Relaxed structures: Be3Co on amorphous SiO2

The learned potential PET-MAD made the oxide and the electrode by melting and quenching. DFT then relaxed the atoms toward forces of 0.1 eV/Å.

A periodic stack of oxide and electrode (Be102Co34O68Si34), relaxed in r2SCAN:
238
Lattice="10.5 0 0 0 10.5 0 0 0 26.0089" pbc="T T T"
Si 5.419 1.161 0.045
O 3.94 1.783 0.025
O 3.813 7.633 0.066
O 5.199 10.051 0.186
O 1.766 5.752 0.294
Si 2.227 7.314 0.28
O 8.273 3.463 0.421
O 6.417 7.779 0.449
O 8.712 9.206 0.616
Si 4.99 8.529 0.712
Si 2.744 2.534 0.772
O 6.449 1.647 1.203
Si 7.753 8.105 1.299
O 1.737 8.19 1.548
Si 7.848 2.394 1.6
O 8.643 6.746 1.567
O 1.92 1.485 1.669
O 3.439 3.648 1.712
O 9.038 1.303 1.882
O 4.691 8.545 2.31
O 7.251 8.52 2.783
O 0.008 9.574 2.866
O 7.522 3.181 2.997
Si 1.525 8.912 3
Si 8.851 6.34 3.097
Si 9.711 0.495 3.158
Si 1.906 1.274 3.278
Si 3.558 3.747 3.318
O 9.805 5.023 3.486
Si 5.778 8.823 3.477
O 2.407 10.224 3.452
O 2.945 5.202 3.656
O 0.381 1.434 3.793
O 5.082 3.66 3.788
O 5.901 10.384 3.81
O 7.46 6.159 3.933
O 2.789 2.452 3.957
O 2.046 7.747 4.041
O 9.782 7.291 4.103
O 8.539 0.291 4.218
Si 6.532 3.204 4.295
Si 2.568 6.358 4.719
Si 10.284 5.891 4.813
O 5.386 8.024 4.805
Si 7.055 0.351 4.863
O 6.606 1.859 5.143
O 6.926 4.228 5.489
Si 7.469 5.704 5.487
O 1.214 5.768 5.462
O 3.752 6.456 5.79
O 9.103 5.612 5.981
O 7.051 9.911 6.129
Si 4.989 7.441 6.319
O 6.646 6.653 6.524
Be 7.611 9.637 7.423
Be 9.501 5.837 7.536
Be 9.432 7.978 8.03
Be 7.213 7.01 8.114
Be 9.475 2.726 8.748
Be 1.275 3.056 8.743
Be 4.427 7.554 8.664
Be 0.759 7.076 8.809
Be 2.85 1.344 8.918
Be 5.202 1.817 8.917
Be 8.082 4.439 8.901
Be 4.391 10.17 8.887
Be 3.397 3.472 9.024
Be 0.181 9.422 9.029
Be 8.88 0.635 9.069
Be 6.034 3.966 9.063
Be 10.286 4.619 9.091
Be 2.39 8.688 9.061
Be 6.664 0.285 9.216
Co 8.226 9.109 9.218
Be 1.815 5.067 9.354
Be 8.799 6.411 9.355
Be 0.589 1.168 9.474
Be 6.172 8.596 9.641
Co 7.444 2.371 9.674
Be 4.48 5.277 9.807
Co 6.72 5.94 9.994
Co 2.744 6.773 10.199
Co 4.037 8.859 10.393
Be 9.582 8.052 10.498
Co 2.094 10.427 10.47
Co 4.795 3.077 10.583
Co 0.105 6.075 10.575
Be 4.171 0.832 10.733
Be 2.448 2.447 10.704
Be 5.055 7.063 10.72
Be 1.108 8.29 10.72
Be 9.292 1.95 10.842
Be 7.94 0.178 10.91
Co 10.017 10.191 10.88
Be 0.639 3.875 11.04
Be 8.921 4.221 10.973
Be 6.726 3.975 11.088
Be 6.243 1.554 11.206
Be 3.002 4.513 11.183
Co 7.549 8.435 11.411
Be 8.603 6.449 11.453
Be 5.771 9.84 11.508
Be 0.695 1.543 11.677
Be 6.668 6.638 12.049
Co 5.063 5.222 12.11
Be 1.506 6.035 12.066
Be 3.476 6.574 12.236
Be 2.637 1.089 12.313
Co 2.441 8.372 12.287
Be 3.846 9.888 12.285
Be 7.874 2.494 12.481
Be 3.904 3.133 12.488
Co 10.475 7.721 12.541
Be 0.902 10.023 12.532
Be 9.813 5.369 12.632
Be 9.524 0.892 12.739
Co 5.007 8.006 12.664
Co 1.832 3.131 12.757
Co 9.905 3.138 12.812
Be 7.286 0.138 12.899
Co 4.956 1.222 12.853
Be 5.897 3.2 12.909
Co 7.566 4.764 12.914
Be 8.977 9.207 12.871
Be 3.108 4.808 13.379
Be 6.892 8.482 13.436
Co 8.358 7.003 13.625
Be 0.919 4.642 13.783
Be 5.372 9.858 13.834
Co 0.903 1.356 14.01
Be 3.173 2.012 14.038
Co 2.056 6.579 14.047
Be 6.201 6.555 13.953
Be 1.226 8.656 14.081
Co 2.692 10.361 14.069
Be 4.23 6.47 14.158
Be 5.422 4.674 14.321
Be 10.406 6.448 14.35
Be 3.361 8.404 14.272
Be 6.621 1.284 14.465
Co 8.848 1.768 14.574
Be 10.004 10.28 14.607
Be 7.292 3.389 14.663
Co 9.322 4.444 14.763
Co 7.856 9.713 14.825
Be 4.415 0.731 14.93
Be 9.608 8.242 14.876
Be 2.382 3.515 15.077
Be 7.472 5.568 15.146
Be 5.335 8.18 15.052
Co 5.067 2.672 15.176
Be 0.327 3.056 15.313
Be 3.122 5.462 15.675
Be 7.461 7.662 15.68
Be 0.962 5.35 15.757
Be 1.519 9.972 15.88
Co 5.398 6.21 16.034
Co 1.097 7.579 15.963
Be 0.152 1.086 16.126
Co 2.661 1.553 16.144
Be 6.023 10.184 16.104
Co 9.274 6.452 16.208
Co 3.935 9.612 16.175
Be 8.398 0.59 16.261
Be 3.553 7.472 16.344
Be 6.912 2.199 16.426
Be 5.941 4.213 16.527
Be 9.054 2.568 16.594
Be 3.848 3.333 16.73
Be 8.097 4.412 16.757
Co 9.807 9.232 16.838
Be 4.64 1.225 16.884
Be 10.122 4.346 16.935
Be 5.748 8.115 17.132
Co 1.979 4.083 17.179
Be 7.683 9.436 17.207
Be 7.049 6.206 17.358
Be 2.01 6.275 17.422
Be 4.053 5.327 17.516
Be 1.624 8.683 17.603
Be 0.573 2.535 17.72
Be 0.051 7.157 17.857
Be 8.486 7.708 17.87
Co 1.251 0.32 17.99
Be 9.678 0.71 17.953
Be 3.254 10.085 18.101
Be 9.053 5.699 18.237
Be 2.57 2.166 18.35
Be 0.687 5.052 18.528
Be 10.37 9.332 18.88
O 3.453 9.585 19.624
O 3.212 2.207 19.899
O 4.707 4.546 20.026
O 7.862 0.383 20.187
Si 2.581 0.593 20.224
O 5.071 7.274 20.168
O 9.892 9.136 20.427
O 5.729 2.193 20.48
Si 4.557 8.781 20.543
O 5.662 9.965 20.615
Si 4.377 3.077 20.694
Si 6.459 0.843 20.922
Si 4.981 5.853 20.987
O 1.238 0.568 21.2
Si 8.484 9.74 21.153
O 3.607 0.575 21.749
Si 0.293 9.902 21.658
O 7.46 8.682 21.813
O 6.279 5.466 21.936
O 3.689 5.9 21.984
O 3.82 8.561 21.967
O 3.882 3.346 22.224
O 9.411 10.448 22.315
O 7.024 1.091 22.433
O 0.957 8.791 22.592
Si 3.906 9.923 22.858
Si 3.602 4.714 23.094
Si 6.713 8.68 23.299
O 5.461 9.75 23.442
Si 6.252 5.68 23.582
O 6.052 7.277 23.671
O 8.294 2.998 23.794
O 2.175 4.788 23.84
Si 7.436 1.634 23.903
O 2.773 9.944 24.048
O 4.889 4.926 24.098
Si 1.347 9.143 24.132
O 8.016 8.845 24.232
O 7.547 5.278 24.486
O 6.02 1.743 24.667
O 0.066 9.876 24.822
O 8.352 0.753 24.911
O 10.156 4.641 24.93
O 1.517 7.776 24.919
Si 8.603 4.105 24.953
Si 8.97 9.793 25.129
Si 1.277 4.634 25.201
O 1.677 3.183 25.774

A periodic stack of oxide and electrode (Be102Co34O68Si34), relaxed in r2SCAN:
238
Lattice="10.5 0 0 0 10.5 0 0 0 27.0642" pbc="T T T"
O 1.719 5.849 0.251
O 3.837 10.447 0.355
O 2.937 3.526 0.867
O 5.532 8.551 1.15
Si 6.923 7.75 1.242
O 10.322 7.516 1.333
Si 0.796 6.239 1.539
O 8.102 8.795 1.586
Si 4.468 9.671 1.603
O 10.436 4.877 1.785
O 1.934 1.301 2.179
O 3.225 8.854 2.25
O 10.308 10.052 2.226
Si 2.689 2.762 2.303
Si 9.557 8.617 2.267
O 6.784 6.603 2.413
O 5.199 0.292 2.524
O 10.137 2.264 2.704
O 1.707 6.706 2.81
Si 0.502 0.87 2.869
Si 0.121 3.798 2.989
O 4.055 2.524 3.13
O 4.242 6.539 3.135
O 1.73 3.691 3.228
Si 2.994 7.581 3.224
Si 5.73 6.937 3.598
Si 4.797 1.232 3.772
O 9.323 8.043 3.777
O 5.844 8.569 3.922
O 9.881 4.51 4.202
O 0.754 0.418 4.422
O 6.05 1.845 4.636
O 2.894 8.241 4.7
O 3.892 0.335 4.761
O 8.751 1.829 4.94
O 6.014 6.59 5.184
O 7.524 4.111 5.301
Si 7.304 2.491 5.365
Si 9.105 7.934 5.388
Si 6.114 8.226 5.526
Si 9.048 4.737 5.554
Si 3.477 9.492 5.58
O 9.139 6.346 5.842
O 7.661 8.555 5.892
Si 0.659 10.274 5.915
O 10.256 8.91 6.016
O 4.866 8.938 6.31
O 2.166 9.947 6.447
Si 9.363 2.075 6.463
O 9.765 3.657 6.607
O 10.439 0.952 6.833
O 7.716 2.04 6.99
Be 7.02 2.246 8.47
Be 5.596 3.778 8.827
Be 7.54 4.482 9.19
Be 8.575 9.283 9.182
Be 6.371 6.146 9.292
Be 2.392 6.728 9.26
Be 6.365 10.21 9.392
Be 5.172 1.778 9.54
Be 8.689 6.355 9.47
Be 0.386 8.665 9.613
Be 0.573 5.143 9.693
Be 4.327 5.637 9.671
Be 4.673 8.13 9.735
Be 7.075 8.028 9.929
Be 8.152 1.07 9.993
Be 3.893 3.492 10.055
Be 1.704 2.868 10.299
Be 9.225 4.054 10.279
Be 2.473 8.765 10.272
Be 4.153 10.303 10.391
Co 2.474 4.967 10.513
Co 1.541 0.461 10.572
Be 5.893 4.652 10.625
Be 9.847 10.354 10.582
Co 7.244 2.916 10.66
Co 9.259 8 10.819
Co 1.117 6.954 10.86
Be 10.139 2.085 11.037
Be 3.327 1.598 11.123
Be 3.325 6.818 11.15
Be 7.873 9.76 11.057
Co 5.504 6.888 11.234
Be 6.313 0.912 11.274
Co 7.701 5.597 11.271
Be 5.866 9.241 11.293
Be 9.801 5.874 11.373
Be 0.777 9.136 11.536
Co 0.479 4.047 11.588
Be 5.082 2.71 11.659
Be 7.439 7.858 11.986
Be 4.12 8.616 11.971
Be 4.473 5.053 12.13
Co 8.575 1.051 12.176
Co 2.998 3.544 12.241
Be 1.453 2.107 12.267
Be 8.675 3.457 12.258
Be 0.236 0.48 12.444
Be 2.59 10.199 12.359
Be 2.116 7.88 12.548
Be 6.515 4.12 12.569
Be 10.476 7.648 12.613
Be 9.304 9.341 12.588
Be 1.731 5.657 12.697
Co 4.787 0.152 12.8
Be 6.474 6.202 13.023
Be 6.972 10.361 12.952
Co 6.519 2.076 13.133
Be 4.386 6.847 13.15
Be 8.702 6.702 13.21
Be 3.349 1.625 13.258
Co 5.964 8.427 13.413
Be 10.153 4.876 13.532
Co 10.163 2.531 13.593
Be 1.403 3.793 13.604
Be 4.738 3.344 13.679
Co 1.018 9.352 13.761
Co 7.996 4.73 13.941
Co 3.422 8.646 13.971
Be 9.523 0.163 14.165
Be 3.338 4.767 14.248
Be 7.867 8.957 14.193
Be 8.239 2.075 14.334
Be 0.859 7.059 14.321
Be 1.11 1.119 14.437
Co 5.576 5.206 14.717
Be 4.746 1.436 14.801
Be 2.969 6.781 14.784
Be 7.319 6.928 14.835
Co 9.696 8.345 14.806
Be 4.946 9.709 14.767
Co 2.646 2.761 14.897
Co 2.911 0.138 15.001
Co 6.725 0.485 15.037
Be 5.025 7.403 15.037
Be 6.585 3.24 15.165
Co 1.389 5.264 15.225
Be 9.417 6.026 15.217
Be 9.156 3.729 15.451
Be 9.892 1.573 15.671
Be 1.923 8.543 15.675
Be 0.744 3.317 15.822
Be 6.582 8.811 15.806
Be 4.405 3.61 15.864
Be 7.593 5.142 16.038
Co 0.462 10.132 16.012
Be 8.519 10.008 16.068
Be 4.232 5.709 16.281
Be 0.305 7.05 16.399
Be 4.785 10.423 16.637
Be 3.446 1.697 16.673
Be 5.676 1.942 16.675
Co 7.924 1.997 16.674
Co 3.886 8.158 16.663
Be 2.397 6.54 16.762
Be 6.18 6.693 16.778
Co 8.311 7.513 16.799
Co 1.272 1.62 17.085
Co 2.498 4.075 17.109
Be 2.595 10.145 17.085
Co 9.935 4.963 17.231
Co 5.96 4.316 17.283
Be 9.946 8.877 17.308
Be 9.835 2.769 17.369
Be 6.865 0.38 17.534
Be 9.479 0.665 17.562
Be 8.077 3.786 17.732
Co 6.001 8.927 17.831
Co 1.46 8.268 17.884
Be 7.999 5.75 18.023
Be 4.331 3.067 18.103
Be 8.057 9.215 18.073
Be 1.204 5.776 18.206
Be 9.824 6.952 18.248
Be 0.874 10.287 18.243
Be 3.844 5.254 18.386
Co 4.928 0.928 18.546
Be 6.465 2.477 18.462
Be 0.968 3.476 18.453
Be 4.939 7.143 18.508
Be 3.968 9.338 18.528
Be 2.789 1.36 18.736
Be 7.075 7.42 18.693
Be 2.929 7.192 18.764
Be 6.092 5.34 19.204
Be 0.894 8.006 19.724
Be 6.167 9.803 19.666
O 0.52 3.043 20.024
O 2.689 1.708 20.496
Si 4.471 1.613 20.56
O 6.325 5.139 20.864
Si 1.191 1.811 21.022
O 6.494 9.523 21.089
O 0.549 0.325 21.213
O 0.26 8.013 21.229
O 8.879 3.873 21.342
O 4.751 3.106 21.37
Si 10.49 3.881 21.369
Si 7.751 4.966 21.739
O 0.499 5.383 21.728
O 4.578 0.704 21.943
O 8.571 6.366 21.893
Si 5.415 4.326 22.118
Si 10.149 6.697 22.136
Si 0.496 9.491 22.118
O 0.754 2.763 22.303
Si 5.589 9.994 22.29
O 4.591 8.806 22.848
O 6.864 4.293 22.948
O 1.884 9.225 22.88
O 9.62 9.478 22.976
O 4.379 5.1 23.083
O 6.605 10.491 23.475
O 10.322 7.171 23.683
Si 3.217 8.686 23.677
O 3.032 7.12 24.083
Si 9.368 8.418 24.212
O 7.925 7.721 24.403
Si 4.089 5.94 24.457
O 10.498 1.355 24.567
O 5.485 6.643 24.934
O 3.329 9.566 25.015
Si 6.514 0.136 25.064
Si 6.671 7.614 25.446
O 5.179 0.99 25.458
O 9.764 9.338 25.495
Si 9.562 0.474 25.637
O 7.951 0.73 25.604
O 3.445 4.951 25.6
O 2.507 1.407 25.707
O 6.231 9.154 25.677
Si 0.98 1.926 25.794
Si 3.726 0.361 25.884
O 1.16 3.532 26.014
Si 2.336 4.461 26.709
O 10.46 1.135 26.875
O 7.183 7.041 26.874

A periodic stack of oxide and electrode (Be102Co34O68Si34), relaxed in r2SCAN:
238
Lattice="10.5 0 0 0 10.5 0 0 0 27.256" pbc="T T T"
Si 2.802 5.332 0.014
O 0.544 2.072 0.113
Si 1.372 9.524 0.226
Si 0.116 6.662 0.414
O 1.239 5.488 0.464
O 0.849 8.07 0.626
O 3.618 4.45 1.124
Si 3.7 2.818 1.212
O 6.05 8.288 1.358
O 1.288 10.495 1.523
Si 0.987 1.592 1.61
O 9.497 6.601 1.58
O 4.997 2.219 1.979
O 2.369 2.329 2.006
O 6.793 0.211 2.291
O 10.325 1.91 2.705
Si 6.608 9.106 2.65
Si 6.11 1.551 2.945
Si 9.143 7.21 3.023
O 8.053 8.411 3.02
O 7.06 2.789 3.463
O 0.038 7.596 3.782
O 8.579 5.925 3.856
O 5.523 9.003 3.88
Si 10.228 2.253 4.294
O 5.585 0.993 4.377
O 10.356 3.903 4.436
O 4.28 5.033 4.429
O 3.253 10.442 4.643
O 3.373 2.571 4.915
Si 9.361 5.057 4.948
Si 4.846 10.125 4.879
O 0.974 1.48 4.96
O 8.781 1.92 5.031
Si 7.4 2.873 5.079
O 2.102 6.494 5.119
Si 0.716 7.337 5.233
Si 2.531 1.234 5.376
Si 4.388 3.697 5.39
Si 3.585 6.008 5.562
O 5.899 3.205 5.723
O 8.141 4.282 5.749
O 10.158 6.14 5.934
O 0.698 8.639 6.11
O 4.429 7.132 6.245
O 5.147 9.954 6.455
O 3.668 4.609 6.653
O 2.679 1.094 6.936
Be 8.178 4.23 7.425
Be 9.845 6.299 7.567
Be 0.375 8.887 7.562
Be 4.74 7.206 7.748
Si 4.98 9.63 8.088
Be 2.132 0.713 8.229
Be 3.993 4.826 8.21
Be 6.824 6.186 8.259
Be 8.381 7.589 8.747
Be 2.035 7.909 8.714
Be 5.983 1.337 8.77
Be 7.846 2.56 8.786
Co 8.782 5.301 9.058
Be 6.318 8.069 9.109
Be 0.097 1.228 9.158
Be 9.778 3.387 9.209
Be 6.504 4.324 9.187
Co 10.431 7.588 9.221
Be 0.589 5.407 9.339
Co 1.061 9.76 9.445
Co 3.975 8.267 9.484
Be 9.402 9.82 9.517
Co 5.064 5.949 9.586
Be 2.475 3.624 9.797
Be 2.729 6.127 9.939
Be 3.085 10.133 10.02
Be 4.153 1.834 10.098
Be 4.676 3.805 10.108
Be 7.331 0.164 10.236
Co 5.23 10.411 10.16
Co 2.032 1.415 10.255
Co 6.376 2.393 10.418
Be 7.122 6.401 10.365
Co 8.967 1.671 10.461
Be 8.005 3.788 10.565
Be 9.233 6.648 10.619
Be 2.125 8.252 10.847
Co 8.113 8.463 10.771
Be 0.222 0.466 11.043
Be 0.504 2.713 10.97
Be 9.986 4.681 11.064
Be 0.753 6.628 11.149
Be 5.812 8.461 11.059
Be 10.39 8.719 11.157
Be 4.218 7.058 11.257
Be 1.642 4.756 11.416
Be 6.018 4.807 11.437
Be 3.807 5.027 11.624
Be 8.806 10.384 11.665
Be 3.461 0.753 11.829
Co 2.981 3.065 11.884
Co 3.828 9.076 11.891
Co 8.244 5.414 12.028
Be 7.332 1.302 12.171
Be 5.123 2.296 12.167
Be 9.089 3.078 12.156
Co 1.536 9.935 12.337
Be 1.637 1.619 12.441
Co 2.477 6.64 12.406
Be 6.968 7.19 12.529
Be 9.176 7.425 12.524
Be 7.01 3.377 12.643
Co 6.963 9.555 12.592
Co 10.066 1.367 12.842
Be 5.143 0.113 12.902
Be 0.56 3.599 12.921
Be 0.851 7.953 12.983
Be 0.044 5.701 13.101
Co 9.682 9.32 13.188
Be 4.662 6.135 13.283
Be 5.128 8.288 13.283
Co 4.832 3.95 13.536
Be 2.666 4.831 13.47
Be 6.64 5.253 13.527
Co 3.742 1.713 13.831
Be 2.957 8.078 13.814
Be 3.247 10.13 13.838
Be 8.162 0.144 14.044
Co 8.947 4.245 13.993
Be 2.143 2.933 14.098
Be 8.281 6.33 14.062
Co 6.345 1.437 14.185
Be 8.397 2.213 14.26
Be 1.636 0.842 14.36
Be 7.96 8.509 14.359
Be 10.21 0.253 14.588
Be 10.452 2.525 14.609
Be 1.49 6.643 14.633
Be 6.15 9.641 14.638
Be 6.776 3.524 14.718
Co 6.206 7.135 14.691
Be 10.024 7.779 14.709
Co 1.316 9.164 14.856
Co 1.038 4.444 15.119
Co 3.627 6.294 15.151
Be 5.452 5.085 15.305
Be 4.654 0.53 15.393
Be 9.757 5.624 15.448
Co 4.234 8.85 15.357
Be 4.991 2.722 15.453
Be 3.309 4.138 15.477
Be 7.757 5.017 15.786
Be 2.823 1.973 15.938
Be 7.212 0.272 16.084
Be 8.396 7.262 16.051
Co 9.253 9.569 16.067
Be 2.5 7.823 16.228
Be 0.76 0.424 16.326
Be 9.276 1.332 16.281
Be 7.446 2.397 16.295
Co 9.337 3.491 16.256
Be 2.725 10.156 16.315
Be 0.756 2.632 16.47
Co 6.712 8.541 16.505
Co 0.398 6.99 16.583
Be 2.161 5.711 16.677
Be 4.786 7.42 16.668
Be 6.473 6.263 16.798
Be 0.813 9.003 17.034
Co 6.139 3.931 17.13
Be 4.298 5.142 17.143
Be 5.341 9.902 17.102
Be 5.806 1.619 17.215
Be 0.252 4.835 17.229
Be 2.198 3.669 17.446
Be 4.168 3.016 17.528
Be 3.881 0.924 17.58
Co 8.787 5.898 17.619
Co 1.887 1.432 17.792
Be 9.493 8.054 17.806
Be 7.926 9.732 17.786
Be 8.181 3.762 17.874
Be 10.004 0.108 17.995
Be 7.468 7.514 18.16
Be 10.428 2.712 18.377
Be 6.932 5.286 18.527
Be 6.004 3.143 19.044
Si 9.532 0.877 20.025
O 10.12 2.602 20.07
O 6.15 2.64 20.394
O 8.185 1.04 20.945
O 0.337 7.713 20.924
O 0.115 10.481 20.89
O 0.743 4.94 20.992
O 5.671 0.183 21.294
Si 6.669 1.493 21.356
Si 10.482 3.541 21.391
Si 0.778 6.388 21.77
Si 0.112 9.117 21.756
O 9.186 3.974 22.309
O 3.95 8.813 22.345
O 0.884 2.604 22.377
O 2.25 6.741 22.39
O 9.136 9.022 22.391
Si 5.218 9.791 22.573
O 1.338 9.152 22.843
O 6.644 1.989 22.928
O 10.209 6.263 23.002
O 6.517 8.9 22.978
Si 2.638 8.182 23.067
Si 8.029 9.017 23.537
Si 9.562 4.907 23.615
O 4.813 0.339 23.762
Si 0.86 2.685 24.004
Si 5.674 1.663 24.185
O 0.266 4.143 24.402
O 8.187 10.361 24.415
O 8.284 7.791 24.518
O 2.306 2.386 24.615
O 4.777 2.951 24.578
O 8.348 5.235 24.639
O 10.396 1.613 24.716
O 2.941 7.975 24.651
Si 3.462 3.05 25.507
O 6.401 1.291 25.59
Si 8.382 6.594 25.553
Si 7.638 0.309 25.867
O 3.004 4.561 25.855
Si 3.569 8.127 26.131
O 5.155 8.38 26.062
Si 10.3 1.143 26.25
O 9.828 6.589 26.274
O 0.42 10.149 26.334
O 8.75 1.146 26.67
O 7.205 6.823 26.656
O 7.363 9.498 26.761
O 3.685 2.277 26.93
O 2.876 9.37 26.91
Si 6.431 8.215 27.034
O 3.391 6.806 27.05

A periodic stack of oxide and electrode (Be102Co34O68Si34), relaxed in r2SCAN:
238
Lattice="10.5 0 0 0 10.5 0 0 0 26.5161" pbc="T T T"
Si 1.537 2.542 0.166
Si 7.437 4.247 0.18
O 3.702 9.048 0.215
O 6.154 5.218 0.281
O 0.151 3.071 0.827
Si 4.697 5.647 0.833
O 7.108 2.852 0.934
O 8.719 4.905 0.909
O 8.239 9.3 0.982
O 2.688 2.479 1.278
O 0.703 5.607 1.376
Si 10.118 4.421 1.542
O 4.707 7.069 1.619
Si 3.634 8.285 1.664
O 4.151 4.556 1.88
O 2.134 7.737 1.897
O 10.005 7.776 2.305
Si 9.154 9.149 2.297
O 5.045 2.139 2.393
Si 6.6 2.587 2.439
Si 3.72 3.082 2.367
Si 0.862 6.888 2.359
O 10.184 10.384 2.476
O 3.973 9.266 2.894
O 9.96 4.201 3.148
O 7.534 1.467 3.154
O 6.719 3.951 3.357
O 8.105 9.227 3.552
O 1.173 1.621 3.828
O 1.023 6.228 3.848
Si 0.271 0.307 3.936
O 3.1 3.216 3.851
O 7.477 6.729 3.896
Si 0.157 4.964 4.409
Si 7.24 8.244 4.451
Si 4.291 9.358 4.478
O 1.064 9.54 4.519
Si 8.092 1.363 4.696
O 5.726 8.619 4.723
O 4.46 0.429 4.839
O 9.505 0.674 4.876
Si 1.96 2.617 4.853
Si 6.803 3.758 4.976
O 8.144 2.886 5.27
O 0.997 3.896 5.279
Si 8.044 6.182 5.333
O 5.517 2.864 5.365
O 9.509 5.58 5.372
O 3.206 8.712 5.482
O 6.944 0.604 5.564
Si 5.47 1.287 5.746
O 6.934 5.125 5.829
O 8.014 7.774 5.937
Si 1.661 9.076 6.014
O 2.388 1.911 6.206
Be 8.968 8.225 7.241
O 5.092 1.34 7.299
Be 2.094 1.488 7.674
Co 0.456 9.338 7.716
Co 0.601 3.66 7.926
Be 0.625 7.259 8.017
Be 10.244 1.327 8.087
Be 4.575 2.536 8.266
Be 4.674 0.353 8.407
Be 8.129 1.673 8.641
Be 9.177 10.089 8.621
Be 3.897 5.308 8.687
Be 1.677 5.385 8.758
Be 10.002 5.526 8.786
Be 2.628 3.523 8.917
Be 4.834 8.309 8.961
Be 9.388 3.373 9.226
Co 2.639 7.406 9.222
Co 9.154 7.683 9.23
Be 7.093 6.862 9.266
Be 3.017 9.701 9.325
Be 1.037 0.178 9.453
Be 7.239 9.16 9.452
Co 3.226 1.468 9.632
Be 0.937 2.346 9.633
Be 6.329 4.757 9.681
Be 0.443 8.662 9.683
Co 5.018 6.444 9.997
Be 5.482 1.773 10.123
Co 4.548 3.667 10.12
Co 7.394 2.942 10.165
Be 9.394 1.423 10.294
Be 0.839 6.579 10.25
Co 5.245 10.145 10.255
Be 7.332 0.673 10.394
Co 0.505 4.375 10.512
Be 8.758 5.625 10.558
Be 8.942 9.509 10.645
Co 2.892 5.395 10.662
Be 5.951 8.173 10.786
Be 3.807 8.273 10.818
Be 2.469 3.213 10.911
Be 8.031 7.708 11.117
Co 1.809 8.989 11.112
Be 1.882 1.07 11.185
Be 9.207 3.456 11.409
Be 6.582 6.249 11.454
Be 3.453 10.261 11.48
Be 10.109 7.769 11.56
Be 0.256 10.173 11.647
Be 4.932 5.08 11.786
Co 3.951 1.78 11.948
Be 5.754 2.987 11.894
Be 7.349 4.388 11.921
Co 0.112 1.842 12.043
Be 2.251 7.06 11.95
Co 7.128 9.638 11.96
Be 5.903 0.788 12.07
Be 8.839 0.505 12.196
Be 1.739 4.839 12.339
Be 10.196 5.535 12.305
Be 4.628 7.028 12.251
Be 5.066 9.226 12.36
Co 7.684 2.257 12.579
Be 3.581 3.816 12.637
Co 8.283 6.247 12.748
Be 2.078 2.479 12.798
Be 6.713 7.785 12.898
Be 8.904 8.912 12.951
Co 1.989 0.227 13.093
Co 3.221 8.595 13.138
Co 0.752 8.537 13.226
Be 0.24 3.612 13.275
Co 3.382 5.874 13.533
Be 10.403 0.083 13.644
Be 4.083 0.264 13.574
Be 8.701 4.051 13.699
Co 5.982 5.87 13.681
Be 1.349 6.387 13.827
Be 5.718 1.812 13.872
Be 6.593 3.897 13.853
Be 9.71 7.22 13.897
Be 9.416 1.924 13.998
Be 6.123 9.878 14.133
Co 8.183 0.179 14.235
Be 1.008 1.852 14.271
Be 4.954 7.701 14.313
Co 1.952 4.076 14.449
Be 4.571 4.197 14.427
Co 3.513 2.255 14.479
Co 10.178 5.352 14.625
Co 7.525 8.209 14.786
Be 7.982 5.896 14.87
Be 2.871 7.512 14.937
Be 9.772 9.067 14.899
Co 7.577 2.538 14.964
Be 1.468 9.431 14.989
Be 3.872 9.293 15.17
Be 2.634 0.573 15.328
Be 0.637 7.5 15.402
Be 4.734 0.665 15.51
Co 10.279 3.161 15.565
Be 4.334 5.921 15.577
Be 6.27 6.747 15.708
Co 0.14 0.578 15.762
Be 6.796 0.826 15.778
Be 5.297 2.638 15.785
Be 8.436 4.078 16.022
Co 2.003 5.905 15.995
Be 1.806 2.329 16.063
Co 6.275 4.522 16.09
Be 8.381 9.69 16.249
Be 8.819 1.535 16.275
Be 3.449 3.921 16.264
Co 9.176 7.32 16.389
Be 5.936 9.55 16.431
Co 4.629 7.851 16.707
Be 1.31 4.137 16.825
Be 10.057 5.318 16.759
Be 2.388 8.366 16.888
Be 0.14 9.026 16.933
Be 3.586 1.771 16.983
Be 7.654 5.77 17.045
Be 7.074 2.576 17.085
Be 1.635 0.115 17.202
Be 3.818 10.035 17.164
Be 0.086 2.194 17.324
Be 7.069 7.903 17.346
Be 5.489 6.027 17.422
Be 0.742 6.959 17.39
Be 5.507 1.081 17.489
Be 3.281 6.419 17.482
Be 9.712 0.269 17.733
Be 7.553 0.408 17.842
Be 5.222 3.537 17.795
Be 8.764 9.022 18.193
Be 8.91 6.98 18.302
O 5.12 3.978 19.461
O 7.715 3.365 20.449
O 2.784 2.397 20.622
O 0.035 3.514 20.63
Si 3.899 3.622 20.624
Si 6.323 4.168 20.718
O 2.66 4.714 20.821
O 6.67 5.697 21.143
Si 9.103 2.903 21.225
Si 1.591 3.465 21.163
O 9.332 1.303 21.253
O 8.759 7.336 21.377
O 0.244 9.458 21.381
O 5.139 3.591 21.728
Si 9.777 8.349 22.135
Si 9.975 0.184 22.213
Si 7.492 6.666 22.173
O 8.781 3.331 22.744
O 1.421 3.231 22.751
O 8.915 9.585 22.84
O 6.63 7.862 22.857
O 0.077 7.475 23.241
O 8.087 5.774 23.378
O 0.286 0.857 23.457
O 2.365 5.349 23.794
Si 8.759 4.417 23.934
Si 1.335 4.139 24.076
Si 6.268 8.681 24.211
O 4.912 9.643 24.183
O 10.306 4.615 24.354
O 3.212 7.719 24.411
Si 0.309 7.866 24.805
O 1.067 9.297 24.869
Si 0.458 0.281 24.981
Si 2.644 6.35 25.018
O 7.36 9.57 24.956
O 7.85 3.92 25.165
Si 4.239 8.607 25.267
O 1.905 3.492 25.43
O 5.622 7.693 25.363
O 1.18 6.768 25.584
O 9.387 8.027 25.55
O 9.516 0.207 25.696
Si 8.603 9.4 25.931
O 1.4 1.104 25.974
O 3.616 5.754 26.144
